Relaxed surfaces of SnFBr (P212121)

Miller indices refer to the conventional cell with roughly a = 6.3 Å, b = 4.4 Å, c = 11.1 Å. A slab's termination, or an adsorbate's site, needn't be the most stable one. Unless it was free, the lattice is the bulk crystal's, which may come from another functional.

A (001) slab (4 Br, 4 F and 4 Sn atoms), relaxed in r2SCAN:
12
Lattice="4.4657 0 0 0 6.3111 0 0 0 22.8245" pbc="T T F"
Br 1.138 0.654 7.12
Sn 3.183 4.468 7.79
F 1.171 3.769 8.39
F 3.403 2.553 8.895
Sn 0.953 1.851 9.495
Br 3.37 5.639 10.168
Br 3.328 2.483 12.656
Sn 1.28 5.006 13.329
F 3.295 5.708 13.93
F 1.062 0.613 14.434
Sn 3.516 1.312 15.035
Br 1.095 3.81 15.704

A (010) slab (12 Br, 12 F and 12 Sn atoms), relaxed in r2SCAN:
36
Lattice="6.3111 0 0 0 10.9984 0 0 0 25.8077" pbc="T T F"
F 5.835 2.517 7.396
F 2.675 8.48 7.396
Br 2.625 1.214 7.476
Br 5.779 9.781 7.473
Sn 1.389 3.587 7.629
Sn 4.541 7.411 7.625
Sn 4.995 1.849 9.272
Sn 1.84 9.144 9.275
Br 3.828 4.307 9.426
Br 0.67 6.687 9.425
F 0.696 3.113 9.559
F 3.851 7.881 9.556
Br 2.508 1.249 11.774
F 5.698 2.553 11.816
F 2.542 8.439 11.814
Br 5.662 9.744 11.771
Sn 1.293 3.638 12.004
Sn 4.451 7.355 12.003
Sn 5.016 1.855 13.805
Sn 1.863 9.137 13.804
F 0.613 2.939 13.994
Br 3.805 4.244 14.037
Br 0.648 6.749 14.034
F 3.768 8.052 13.992
F 2.459 8.613 16.248
F 5.616 2.382 16.252
Br 2.485 1.188 16.383
Br 5.639 9.807 16.381
Sn 1.315 3.645 16.532
Sn 4.471 7.348 16.535
Sn 4.926 1.912 18.183
Sn 1.767 9.086 18.178
Br 3.688 4.282 18.334
Br 0.531 6.713 18.332
F 0.48 2.98 18.412
F 3.631 8.016 18.412

A (011) slab (12 Br, 12 F and 12 Sn atoms), relaxed in r2SCAN:
36
Lattice="6.3111 0 0 0 11.8705 0 0 0 25.7994" pbc="T T F"
Br 2.594 3.243 7.312
Br 0.565 9.188 7.31
F 5.813 4.517 7.752
F 3.656 10.472 7.753
Sn 1.383 5.391 8.361
Sn 1.773 11.336 8.369
Sn 4.995 3.156 9.219
Sn 4.476 9.097 9.206
F 0.68 4.177 9.966
F 2.477 10.112 9.965
Br 3.83 5.291 10.34
Br 5.637 11.223 10.347
Br 2.489 1.576 11.286
Br 0.653 7.511 11.274
F 5.694 2.78 11.812
F 3.764 8.697 11.807
Sn 1.28 3.721 12.368
Sn 1.873 9.645 12.363
Sn 5.029 1.385 13.436
Sn 4.436 7.309 13.431
F 0.608 2.334 13.992
F 2.538 8.25 13.988
Br 3.808 3.519 14.525
Br 5.645 9.454 14.514
Br 0.675 5.739 15.459
Br 2.481 11.678 15.452
F 5.632 0.919 15.835
F 3.835 6.854 15.833
Sn 1.321 1.934 16.593
Sn 1.839 7.875 16.58
Sn 4.538 5.64 17.439
Sn 4.928 11.565 17.43
F 0.501 0.558 18.046
F 2.657 6.513 18.047
Br 3.72 1.842 18.489
Br 5.75 7.788 18.488

A (012) slab (16 Br, 16 F and 16 Sn atoms), relaxed in r2SCAN with the first 18 atoms held:
48
Lattice="6.3111 0 0 0 14.1681 0 0 0 28.3328" pbc="T T F"
F 0.611 4.465 11.663
Sn 1.854 12.122 11.963
Br 2.504 1.666 12.315
Br 3.807 5.438 12.501
Sn 4.457 9.359 12.596
F 5.7 2.687 13.095
F 2.544 10.074 13.479
Sn 1.301 3.401 13.979
Br 0.651 7.323 14.073
Br 5.66 11.094 14.26
Sn 5.01 0.638 14.611
F 3.767 8.296 14.912
F 0.611 1.65 15.129
Sn 1.854 9.307 15.43
Br 2.504 13.019 15.782
Br 3.807 2.623 15.968
Sn 4.457 6.544 16.062
F 5.7 14.04 16.562
Br 0.632 12.877 7.197
Sn 5.022 6.393 7.816
F 3.742 13.893 7.957
F 0.534 7.247 8.39
Br 2.462 4.533 8.736
Sn 1.93 0.489 8.766
Sn 4.719 12.161 8.934
Br 3.766 8.286 9.133
F 5.611 5.432 9.625
F 2.494 13.031 10.015
Sn 1.316 6.367 10.333
Br 0.611 10.249 10.518
Br 5.69 13.979 10.658
Sn 5.075 3.535 11.143
F 3.725 11.151 11.44
F 2.594 7.222 16.925
Sn 1.256 0.644 17.31
Br 0.696 4.461 17.533
Br 5.653 8.374 17.684
Sn 4.82 11.595 18.135
F 3.893 5.409 18.244
F 0.718 13.002 18.654
Sn 1.946 6.306 19.048
Br 2.604 10.164 19.276
Sn 4.558 3.905 19.613
Br 3.798 13.739 19.573
F 5.84 11.113 19.948
F 2.644 4.549 20.247
Sn 1.333 12.179 20.5
Br 5.66 5.77 21.065
